Relaxed structures: P4/mmm TiAl(110) on I4/mmm Nd2O2Te(102)

4 cells of TiAl(110) on 1 of Nd2O2Te(102), with [001] along [010]; the film is strained by −0.4% and −4.3% in the plane and +2.5% along its normal. The learned potential PET-MAD placed the film on the substrate, for up to three pairs of terminations. DFT then relaxed up to 6 Å on each side of the interface, with the rest of the substrate held and the rest of the film rigid, and the same atoms of each slab alone.

The interface (24 Al, 22 Nd, 22 O, 11 Te and 24 Ti atoms), relaxed in r2SCAN+rVV10:
103
Lattice="4.0456 0 0 0 15.1958 0 0 0 44.8" pbc="T T F"
Nd 2.021 13.281 7.019
O 4.043 14.238 7.409
Te 4.045 10.634 7.467
O 0.002 6.826 7.557
Nd 2.023 7.827 8.095
Nd 0 4.761 8.709
Te 2.018 2.063 9.219
O 2.022 13.443 9.248
O 2.023 5.813 9.278
Nd 4.044 14.524 9.81
Nd 2.021 11.341 10.387
O 0.001 4.803 11.022
Te 4.045 8.583 10.967
O 4.045 12.415 10.993
Nd 2.022 5.822 11.685
Nd 4.045 2.685 12.099
O 2.023 3.74 12.769
O 2.023 11.338 12.769
Te 2.023 15.137 12.769
Nd 0 12.325 13.389
Nd 2.023 9.275 13.86
O 0 2.663 14.481
Te 0 6.462 14.481
O 0 10.261 14.481
Nd 2.023 3.65 15.101
Nd 0 0.6 15.573
O 2.023 1.586 16.193
O 2.023 9.184 16.193
Te 2.023 12.983 16.193
Nd 0 10.17 16.814
Nd 2.023 7.121 17.285
O 0 0.509 17.905
Te 0 4.308 17.905
O 0 8.107 17.905
Nd 2.023 1.496 18.526
Nd 0 13.642 18.997
O 2.023 7.03 19.618
Te 2.023 10.829 19.618
O 2.023 14.628 19.618
Nd 0 8.004 20.265
Nd 2.023 4.998 20.833
O 0 13.53 21.316
Te 0 2.23 21.377
O 0 5.972 21.451
Nd 2.023 14.578 21.892
Nd 0 11.399 22.326
O 2.023 12.398 22.885
Te 2.023 8.715 23.042
O 2.023 4.969 23.249
Nd 0 6.026 23.8
Nd 2.023 2.936 24.39
Te 0.001 0.228 24.596
O 0 3.933 25.102
Nd 2.023 12.918 25.096
O 0.001 11.88 25.414
Ti 0.001 4.078 27.043
Ti 0.001 11.655 27.319
Al 2.023 6.01 27.356
Ti 0.001 7.926 27.448
Ti 0.001 0.248 27.468
Al 2.023 2.201 27.551
Al 2.023 9.811 27.55
Al 2.023 13.599 27.883
Al 2.023 4.13 29.369
Ti 0.001 5.99 29.424
Al 2.023 7.861 29.435
Ti 0.001 2.252 29.475
Ti 0.001 9.751 29.517
Al 2.023 0.359 29.55
Al 2.023 11.635 29.552
Ti 0.001 13.589 29.632
Al 2.023 2.246 31.508
Ti 0.001 4.122 31.518
Al 2.023 5.988 31.479
Ti 0.001 7.865 31.537
Al 2.023 9.756 31.534
Ti 0.001 0.335 31.577
Ti 0.001 11.664 31.581
Al 2.023 13.596 31.564
Al 2.023 0.298 33.56
Ti 0.001 2.198 33.558
Al 2.023 4.097 33.56
Ti 0.001 5.997 33.558
Al 2.023 7.896 33.56
Ti 0.001 9.796 33.558
Al 2.023 11.695 33.56
Ti 0.001 13.594 33.558
Ti 4.045 0.298 35.584
Al 2.022 2.198 35.604
Ti 4.045 4.098 35.584
Al 2.022 5.997 35.604
Ti 4.045 7.896 35.584
Al 2.022 9.796 35.604
Ti 4.045 11.695 35.584
Al 2.022 13.595 35.604
Al 2.02 0.298 37.582
Ti 4.043 2.196 37.602
Al 2.02 4.097 37.582
Ti 4.043 5.995 37.602
Al 2.02 7.896 37.582
Ti 4.043 9.794 37.602
Al 2.02 11.695 37.582
Ti 4.043 13.593 37.602

The slab of I4/mmm Nd2O2Te(102) alone (22 Nd, 22 O and 11 Te atoms), relaxed in r2SCAN+rVV10:
55
Lattice="4.0456 0 0 0 15.1958 0 0 0 32" pbc="T T F"
Nd 2.021 13.281 6.823
O 4.043 14.238 7.213
Te 4.045 10.634 7.272
O 0.002 6.826 7.361
Nd 2.023 7.827 7.9
Nd 0 4.761 8.513
Te 2.018 2.063 9.023
O 2.023 5.813 9.083
O 2.022 13.443 9.052
Nd 4.044 14.524 9.614
Nd 2.021 11.341 10.192
O 0.001 4.803 10.826
Te 4.045 8.583 10.771
O 4.045 12.415 10.798
Nd 2.022 5.822 11.489
Nd 4.045 2.685 11.903
O 2.023 3.74 12.573
O 2.023 11.338 12.573
Te 2.023 15.137 12.573
Nd 0 12.325 13.194
Nd 2.023 9.275 13.665
O 0 2.663 14.285
Te 0 6.462 14.285
O 0 10.261 14.285
Nd 2.023 3.65 14.906
Nd 0 0.6 15.377
O 2.023 1.586 15.998
O 2.023 9.184 15.998
Te 2.023 12.983 15.998
Nd 0 10.17 16.618
Nd 2.023 7.121 17.089
O 0 0.509 17.71
Te 0 4.308 17.71
O 0 8.107 17.71
Nd 2.023 1.496 18.33
Nd 0 13.642 18.802
O 2.023 7.03 19.422
Te 2.023 10.829 19.422
O 2.023 14.628 19.422
Nd 0 8.049 20.054
Nd 2.023 4.965 20.449
O 0 5.927 21.076
Te 4.045 2.183 21.162
O 0 13.524 21.154
Nd 2.023 14.572 21.731
Nd 0 11.454 22.384
O 2.023 4.943 22.808
Te 2.023 8.641 22.867
O 2.023 12.51 22.855
Nd 0 5.953 23.34
Nd 2.023 2.965 23.963
O 0 3.945 24.533
Te 0.001 0.157 24.579
O 0 11.785 24.728
Nd 2.023 12.774 25.031

The strained slab of P4/mmm TiAl(110) alone (24 Al and 24 Ti atoms), relaxed in r2SCAN+rVV10:
48
Lattice="4.0456 0 0 0 15.1958 0 0 0 24" pbc="T T F"
Ti 0.002 0.291 6.967
Al 2.025 2.19 6.967
Ti 0.002 4.089 6.967
Al 2.025 5.989 6.967
Ti 0.002 7.889 6.967
Al 2.025 9.789 6.967
Ti 0.002 11.688 6.967
Al 2.025 13.587 6.967
Al 2.026 0.291 8.925
Al 2.026 4.09 8.925
Al 2.026 7.889 8.925
Al 2.026 11.688 8.925
Ti 0.003 2.191 8.975
Ti 0.003 5.989 8.975
Ti 0.003 9.788 8.975
Ti 0.003 13.587 8.975
Ti 0.003 0.291 11.002
Al 2.026 2.19 10.983
Ti 0.003 4.09 11.002
Al 2.026 5.989 10.983
Ti 0.003 7.889 11.002
Al 2.026 9.788 10.983
Ti 0.003 11.688 11.002
Al 2.026 13.587 10.983
Al 2.026 0.291 13.003
Ti 0.004 2.19 13.001
Al 2.026 4.09 13.003
Ti 0.004 5.989 13.001
Al 2.026 7.889 13.003
Ti 0.004 9.788 13.001
Al 2.026 11.688 13.003
Ti 0.004 13.587 13.001
Ti 0.002 0.291 15.027
Al 2.025 2.191 15.047
Ti 0.002 4.09 15.027
Al 2.025 5.989 15.047
Ti 0.002 7.889 15.027
Al 2.025 9.788 15.047
Ti 0.002 11.688 15.027
Al 2.025 13.587 15.047
Al 2.023 0.29 17.025
Ti 0 2.189 17.045
Al 2.023 4.089 17.025
Ti 0 5.988 17.045
Al 2.023 7.888 17.025
Ti 0 9.787 17.045
Al 2.023 11.687 17.025
Ti 0 13.586 17.045
